Relaxed point defects in ScHo2Cu3O6 (P63/mcm)

Each is one defect in a periodic cell, named by the atoms that it adds and removes. Nearby atoms may have rearranged, and its site needn't be the most stable one. Unless it was free, the lattice is the bulk crystal's, which may come from another functional.

Sc in place of one O atom (Cu18Ho12O35Sc7, charge +2, atomic moments summing to 0.7 μB), loosely relaxed in r2SCAN:
72
Lattice="8.8439 5.1061 0 0 10.2121 0 0 0 11.3417" pbc="T T T"
Sc 5.894 10.234 0.028
Ho 2.95 8.537 0.132
Ho 8.807 11.998 0.123
O 2.012 3.409 0.926
O 4.898 5.036 0.875
O 4.946 11.941 0.872
O 7.695 13.797 0.947
O 7.841 6.809 0.995
O 4.981 8.606 1.077
O 7.772 10.225 1.06
O 1.628 7.421 1.593
Cu 1.962 10.835 2.331
Cu 4.696 5.028 2.705
Cu 2.392 5.981 2.676
Cu 4.869 11.838 2.691
Cu 2.12 3.484 2.766
Cu 8.046 6.675 2.805
Cu 7.524 13.881 2.751
Cu 4.929 8.632 2.895
Cu 7.811 10.2 2.882
Sc 1.243 8.431 3.338
O 4.89 5.099 4.54
O 5.001 11.771 4.511
O 8.201 13.606 4.465
O 1.985 3.421 4.598
O 7.992 6.694 4.637
O 1.938 6.978 4.603
O 1.901 9.953 4.578
O 4.877 8.556 4.716
O 7.865 10.223 4.702
Sc 2.992 5.069 5.494
Ho 2.979 11.841 5.473
Ho 5.909 13.57 5.522
Ho 5.931 6.775 5.597
Sc 5.932 10.178 5.609
Ho 0.043 3.378 5.708
Sc 0.049 10.209 5.742
Ho 0.028 6.741 5.92
Ho 3.027 8.482 6.048
O 3.928 3.431 6.502
O 6.989 5.009 6.569
O 1.046 1.564 6.654
O 1.196 5.072 6.723
O 3.937 6.595 6.73
O 6.843 8.551 6.666
O 4.074 10.299 6.709
O 6.794 11.855 6.65
O 0.919 8.587 6.838
Cu 3.837 3.538 8.319
Cu 7.048 5.116 8.38
Cu 0.949 1.499 8.474
Cu 6.801 8.633 8.481
Cu 4.068 10.247 8.531
Cu 6.823 11.761 8.466
Cu 1.23 5.195 8.565
Cu 3.774 6.618 8.571
Cu 0.914 8.71 8.658
O 3.81 3.518 10.146
O 6.953 5.221 10.188
O 0.901 1.602 10.301
O 6.811 8.628 10.3
O 3.982 10.154 10.348
O 6.904 11.79 10.279
O 1.099 5.262 10.415
O 3.731 6.79 10.425
O 0.961 8.71 10.485
Ho 5.882 3.417 11.041
Ho 2.958 1.748 11.144
Sc 2.994 5.011 11.338
Sc 8.688 5.19 11.306
Ho 5.852 6.86 11.322
Ho 8.826 8.557 11.298

Sc in place of one O atom (Cu18Ho12O35Sc7, charge +4, atomic moments summing to 0.6 μB), relaxed in r2SCAN:
72
Lattice="8.8439 5.1061 0 0 10.2121 0 0 0 11.3417" pbc="T T T"
Ho 5.842 6.874 0.036
Ho 2.955 8.505 0.029
Ho 8.778 11.997 0.107
O 4.788 5.058 0.906
O 4.964 11.948 0.907
O 7.71 13.846 0.904
O 1.999 3.506 0.978
O 7.877 6.759 0.968
O 4.939 8.626 1.062
O 7.75 10.232 1.052
O 1.702 7.313 1.557
Cu 4.741 5.042 2.711
Cu 4.892 11.812 2.707
Cu 7.577 13.875 2.704
Cu 2.067 3.501 2.788
Cu 2.409 5.943 2.777
Cu 7.946 6.691 2.784
Cu 2.774 10.519 2.77
Cu 4.803 8.738 2.875
Cu 7.785 10.219 2.875
Sc 1.252 8.301 3.341
O 8.213 13.589 4.428
O 4.819 5.099 4.518
O 1.942 9.926 4.472
O 4.971 11.783 4.517
O 2.022 3.472 4.597
O 7.981 6.702 4.6
O 1.958 6.894 4.6
O 4.865 8.584 4.691
O 7.85 10.243 4.694
Ho 5.92 13.578 5.497
Sc 2.998 5.061 5.646
Ho 5.928 6.792 5.554
Sc 5.929 10.186 5.631
Ho 2.993 11.886 5.585
Ho 0.024 3.382 5.674
Sc 0.033 10.215 5.699
Ho 0.007 6.746 5.944
Ho 3.039 8.491 6.043
O 3.964 3.431 6.548
O 6.99 5.022 6.535
O 1.022 1.56 6.638
O 6.834 8.545 6.646
O 6.775 11.878 6.648
O 1.167 5.059 6.731
O 3.963 6.617 6.722
O 4.067 10.297 6.728
O 0.929 8.616 6.796
Cu 3.848 3.484 8.361
Cu 6.981 5.12 8.355
Cu 0.989 1.507 8.475
Cu 6.785 8.608 8.468
Cu 4.023 10.283 8.55
Cu 6.786 11.812 8.467
Cu 1.181 5.186 8.56
Cu 3.825 6.631 8.551
Cu 0.917 8.738 8.626
O 3.776 3.473 10.179
O 6.845 5.234 10.159
O 0.944 1.618 10.319
O 6.786 8.614 10.297
O 6.873 11.822 10.281
O 1.06 5.269 10.395
O 3.763 6.783 10.387
O 3.938 10.209 10.371
O 0.946 8.714 10.462
Ho 5.849 3.419 11.072
Sc 8.608 5.198 11.116
Sc 2.96 5.022 11.211
Ho 2.956 1.77 11.252
Ho 8.799 8.571 11.289
Sc 5.885 10.239 11.333

Sc in place of one O atom (Cu18Ho12O35Sc7, charge -2, atomic moments summing to 0.7 μB), loosely relaxed in r2SCAN:
72
Lattice="8.8439 5.1061 0 0 10.2121 0 0 0 11.3417" pbc="T T T"
Ho 5.918 6.962 0.004
Ho 3.032 8.66 0.04
Sc 5.893 10.36 0.034
Sc 8.744 5.271 0.104
Ho 2.973 1.913 0.207
Ho 8.823 12.068 0.16
O 4.826 5.185 0.907
O 5.091 12.05 0.946
O 1.974 3.785 1.014
O 7.832 6.93 0.997
O 5.062 8.704 0.979
O 7.736 10.299 1.021
O 7.719 13.84 0.957
O 2.078 6.935 1.255
Cu 1.445 5.167 2.357
Cu 2.09 10.435 2.398
Cu 4.736 5.051 2.714
Cu 4.191 11.668 2.735
Cu 2.048 2.637 2.836
Cu 8.779 6.323 2.775
Cu 4.175 9.127 2.816
Cu 8.088 13.981 2.775
Cu 7.959 10.392 2.867
Sc 1.804 7.911 3.077
O 4.794 5.037 4.527
O 5.059 11.786 4.548
O 1.961 3.515 4.645
O 7.962 6.718 4.57
O 4.84 8.593 4.645
O 7.981 13.597 4.599
O 1.915 9.799 4.711
O 7.783 10.148 4.694
O 2.091 6.851 4.762
Ho 2.955 11.794 5.349
Ho 5.909 6.796 5.426
Sc 2.954 5.031 5.632
Sc 0.039 10.159 5.572
Sc 5.871 10.179 5.586
Ho 5.89 13.549 5.585
Ho 0.02 3.326 5.706
Ho 0.005 6.746 5.733
Ho 2.994 8.483 6.106
O 3.891 3.381 6.601
O 6.951 5.088 6.572
O 6.788 8.491 6.639
O 1.021 1.528 6.672
O 1.1 5.066 6.729
O 4.031 6.577 6.72
O 4.052 10.319 6.745
O 6.825 11.827 6.668
O 0.854 8.517 6.85
Cu 3.798 3.471 8.422
Cu 7.019 5.192 8.392
Cu 6.807 8.619 8.449
Cu 1.045 1.523 8.533
Cu 1.117 5.228 8.535
Cu 3.948 6.653 8.526
Cu 6.861 11.853 8.473
Cu 3.987 10.429 8.565
Cu 0.876 8.722 8.653
O 6.993 5.283 10.214
O 3.78 3.594 10.252
O 1.045 5.356 10.347
O 3.849 6.9 10.32
O 6.857 8.727 10.252
O 6.947 11.933 10.278
O 1.024 1.67 10.396
O 3.936 10.414 10.396
O 0.972 8.771 10.486
Ho 5.883 3.517 11.103
Sc 2.958 5.251 11.263
Ho 8.822 8.621 11.308

Sc in place of one O atom (Cu18Ho12O35Sc7, charge -4, atomic moments summing to 0.8 μB), loosely relaxed in r2SCAN:
72
Lattice="8.8439 5.1061 0 0 10.2121 0 0 0 11.3417" pbc="T T T"
Ho 5.905 6.881 0.022
Ho 3.012 1.809 0.051
Sc 3.026 5.06 0.059
Sc 5.911 10.271 0.088
Ho 8.838 12.024 0.13
Sc 8.804 5.24 0.201
Ho 3.017 8.614 0.197
O 1.903 3.531 0.727
O 4.972 5.064 0.856
O 5.129 11.987 0.863
O 7.714 13.771 0.946
O 7.862 6.929 0.971
O 7.837 10.225 1.046
O 5.091 8.624 1.052
O 1.679 7.308 1.521
Cu 2.18 10.762 2.267
Cu 2.332 3.134 2.747
Cu 4.222 4.72 2.687
Cu 2.141 5.76 2.697
Cu 4.251 11.871 2.686
Cu 8.778 6.216 2.841
Cu 4.087 9.247 2.839
Cu 7.869 14.078 2.78
Cu 7.971 10.196 2.868
Sc 1.576 8.478 3.23
O 4.946 5.057 4.53
O 5.097 11.767 4.532
O 7.943 6.775 4.635
O 7.989 13.569 4.609
O 1.811 3.417 4.746
O 1.943 6.958 4.659
O 4.828 8.59 4.668
O 7.855 10.146 4.69
O 1.886 9.846 4.807
Sc 2.96 5.019 5.339
Ho 2.939 11.816 5.253
Ho 5.887 6.788 5.453
Sc 8.825 5.101 5.585
Sc 5.87 10.172 5.551
Ho 5.883 13.557 5.551
Ho 0.004 6.764 5.803
Ho 0.01 3.33 5.861
Ho 2.984 8.469 6.126
O 3.875 3.388 6.484
O 6.948 5.076 6.594
O 1.012 1.49 6.67
O 1.153 5.118 6.719
O 3.957 6.556 6.703
O 6.727 8.526 6.668
O 4.047 10.319 6.72
O 6.798 11.804 6.668
O 0.848 8.528 6.894
Cu 3.817 3.531 8.309
Cu 7.063 5.174 8.401
Cu 0.991 1.434 8.495
Cu 1.247 5.298 8.529
Cu 3.803 6.585 8.548
Cu 6.708 8.664 8.463
Cu 4.076 10.307 8.548
Cu 6.85 11.731 8.467
Cu 0.902 8.677 8.701
O 3.853 3.535 10.15
O 7.05 5.256 10.213
O 0.986 1.575 10.318
O 1.125 5.376 10.347
O 6.79 8.677 10.255
O 6.973 11.807 10.259
O 3.77 6.827 10.394
O 4.001 10.24 10.369
O 1.003 8.715 10.515
Ho 5.933 3.457 11.027
Ho 8.842 8.566 11.184

Sc in place of one Cu atom (Cu17Ho12O36Sc7, charge +2), loosely relaxed in r2SCAN:
72
Lattice="8.8439 5.1061 0 0 10.2121 0 0 0 11.3417" pbc="T T T"
Ho 0.015 6.81 0.039
Ho 5.912 6.823 0.072
Ho 2.966 11.921 0.13
O 2.01 3.513 1.048
O 4.855 5.064 0.998
O 7.966 6.718 1.038
O 4.943 8.618 1.019
O 7.787 10.207 1.042
O 5.025 11.882 1.008
O 2.043 6.804 1.055
O 7.977 13.762 1.091
O 1.82 10.123 1.198
Cu 4.863 4.999 2.807
Cu 7.96 6.704 2.843
Cu 4.977 8.638 2.832
Sc 1.003 9.452 2.841
Cu 5.169 11.924 2.811
Cu 7.385 13.542 2.832
Cu 2.01 3.602 2.855
Cu 2.06 6.77 2.854
Cu 7.74 10.235 2.864
O 1.817 10.117 4.484
O 4.829 5.087 4.621
O 7.971 6.734 4.647
O 4.923 8.62 4.646
O 5.018 11.862 4.613
O 8.003 13.75 4.567
O 1.98 3.524 4.655
O 2.038 6.797 4.653
O 7.799 10.202 4.678
Ho 2.964 11.917 5.51
Ho 5.9 6.827 5.576
Ho 5.897 3.411 5.704
Sc 2.968 5.101 5.686
Ho 0.016 6.805 5.683
Sc 5.911 10.224 5.681
Ho 0.014 3.422 5.764
Sc 8.837 5.139 5.813
Ho 2.986 8.514 5.81
O 3.879 3.434 6.649
O 1.034 1.611 6.68
O 1.105 5.146 6.712
O 6.958 5.138 6.669
O 3.936 6.716 6.702
O 0.934 8.601 6.712
O 6.81 8.572 6.694
O 4.007 10.295 6.669
O 6.859 11.861 6.681
Cu 1.058 1.568 8.505
Cu 3.839 3.444 8.477
Cu 1.155 5.154 8.53
Cu 7.005 5.155 8.479
Cu 3.918 6.674 8.526
Cu 0.907 8.637 8.525
Cu 6.801 8.606 8.515
Cu 4.034 10.33 8.495
Cu 6.865 11.815 8.495
O 1.021 1.626 10.333
O 3.858 3.44 10.313
O 1.097 5.146 10.349
O 6.976 5.153 10.293
O 3.922 6.723 10.341
O 0.936 8.592 10.333
O 6.842 8.58 10.334
O 4.012 10.282 10.325
O 6.895 11.839 10.313
Ho 5.902 3.415 11.223
Sc 8.835 5.14 11.196
Ho 2.987 8.517 11.227
Ho 0.019 3.422 11.311
Sc 2.972 5.098 11.339
Sc 5.919 10.224 11.326

Sc in place of one Cu atom (Cu17Ho12O36Sc7, charge +1, atomic moments summing to 0.7 μB), loosely relaxed in r2SCAN:
72
Lattice="8.8439 5.1061 0 0 10.2121 0 0 0 11.3417" pbc="T T T"
Sc 2.959 5.104 0.006
Sc 5.911 10.22 0.004
Ho 2.958 1.715 0.077
Ho 0.005 6.81 0.053
Ho 5.91 6.819 0.075
O 2.01 3.503 1.05
O 4.845 5.061 0.993
O 7.94 6.734 1.026
O 2.04 6.794 1.042
O 4.928 8.609 1.004
O 7.776 10.208 1.048
O 5.004 11.884 0.993
O 7.894 13.73 1.019
O 1.885 10.163 1.08
Cu 4.803 5.04 2.802
Cu 8.006 6.63 2.849
Cu 4.833 8.636 2.828
Sc 1.41 9.423 2.846
Cu 5.082 11.876 2.802
Cu 7.669 13.72 2.818
Cu 2.017 3.582 2.861
Cu 2.139 6.74 2.859
Cu 7.75 10.218 2.867
O 4.82 5.089 4.616
O 1.89 10.148 4.612
O 4.992 11.86 4.613
O 7.939 13.717 4.618
O 1.976 3.513 4.665
O 2.037 6.8 4.674
O 7.955 6.759 4.671
O 4.904 8.618 4.655
O 7.794 10.202 4.679
Ho 2.958 1.707 5.569
Ho 5.901 6.829 5.559
Ho 5.894 3.408 5.693
Sc 2.956 5.108 5.673
Ho 0.008 6.809 5.675
Sc 5.902 10.222 5.659
Ho 0.002 3.421 5.762
Sc 8.835 5.143 5.755
Ho 2.988 8.516 5.862
O 1 1.62 6.697
O 3.878 3.46 6.653
O 1.097 5.145 6.716
O 6.955 5.138 6.661
O 3.946 6.697 6.7
O 0.912 8.598 6.721
O 6.798 8.578 6.694
O 4.031 10.293 6.692
O 6.843 11.852 6.679
Cu 0.989 1.598 8.515
Cu 3.832 3.495 8.47
Cu 1.142 5.144 8.533
Cu 7.004 5.158 8.472
Cu 3.933 6.631 8.514
Cu 0.878 8.63 8.533
Cu 6.798 8.622 8.516
Cu 4.082 10.309 8.505
Cu 6.828 11.787 8.49
O 0.983 1.64 10.334
O 3.846 3.465 10.296
O 1.082 5.139 10.35
O 6.975 5.156 10.287
O 3.925 6.704 10.325
O 0.914 8.586 10.338
O 6.835 8.585 10.335
O 4.029 10.274 10.319
O 6.881 11.823 10.306
Ho 5.895 3.413 11.209
Ho 2.984 8.511 11.19
Ho 0.004 3.419 11.335
Sc 8.827 5.144 11.257
